Relaxed point defects in Ti3MoC3 (Cmcm)

Each is one defect in a periodic cell, named by the atoms that it adds and removes. Nearby atoms may have rearranged, and its site needn't be the most stable one. Unless it was free, the lattice is the bulk crystal's, which may come from another functional.

One interstitial S atom (C30Mo10STi30), relaxed in r2SCAN with the lattice free:
71
Lattice="8.6646 0.0124 0.0003 -21.6558 4.233 -8.6863 21.6681 4.296 13.0294" pbc="T T T"
Ti -12.988 3.134 -5.426
C -10.799 3.083 -5.435
C -6.484 3.12 -5.439
Mo -8.626 3.233 -5.431
Ti -10.914 5.112 -5.425
Ti -15.077 5.222 -5.429
C -12.992 5.22 -5.43
Ti -6.373 3.105 -3.267
C -4.305 3.067 -3.261
Ti -2.233 3.098 -3.254
C -10.79 5.243 -3.254
Ti -4.308 5.188 -3.263
C -6.481 5.251 -3.253
Mo -8.632 5.095 -3.237
Mo 0.027 3.291 -1.172
Ti -2.036 1.037 -1.089
Ti 2.089 1.047 -1.101
C 0.026 1.102 -1.096
C -2.118 3.149 -1.084
Ti -4.284 3.191 -1.097
C 2.195 3.16 -1.116
Ti -6.365 5.3 -1.093
C -4.293 5.325 -1.084
Ti -2.221 5.282 -1.068
Ti 2.296 3.132 0.938
Mo 4.362 0.901 1.093
C 2.202 1.011 1.072
C 6.505 1.015 1.068
Ti 8.679 0.953 1.073
C 4.368 3.101 1.067
Ti 6.452 3.128 1.059
C -2.123 5.283 1.072
C 2.198 5.294 1.069
Ti 4.375 5.256 1.092
Ti -2.051 7.415 1.085
C 0.04 7.394 1.084
Ti 2.133 7.434 1.064
Mo 0.035 5.288 1.172
Mo 8.508 3.102 3.232
Ti 0.027 7.428 3.248
C 6.5 3.143 3.257
S 10.848 3.152 3.257
Ti 4.48 3.256 3.255
Ti 6.513 5.328 3.255
C 8.694 5.279 3.253
C 4.378 5.365 3.253
Ti 2.25 5.459 3.252
C 2.23 7.476 3.257
Mo 4.389 7.545 3.251
C 6.515 7.454 3.259
Mo 8.696 5.294 5.322
C 13.034 3.11 5.448
C 6.538 5.288 5.435
C 10.861 5.294 5.439
Ti 13.04 5.264 5.416
Ti 6.603 7.42 5.431
C 8.695 7.389 5.423
Ti 10.793 7.426 5.438
Ti 15.115 3.135 5.451
Ti 10.968 3.125 5.572
Ti 13.048 3.228 7.605
C 15.218 3.179 7.589
C 19.527 3.176 7.626
Ti 10.963 5.307 7.601
Ti 15.108 5.322 7.586
C 13.037 5.356 7.601
Mo 17.363 3.264 7.678
Mo 17.364 5.162 9.756
C 15.206 5.302 9.77
C 19.525 5.306 9.772
Ti 21.698 5.266 9.78
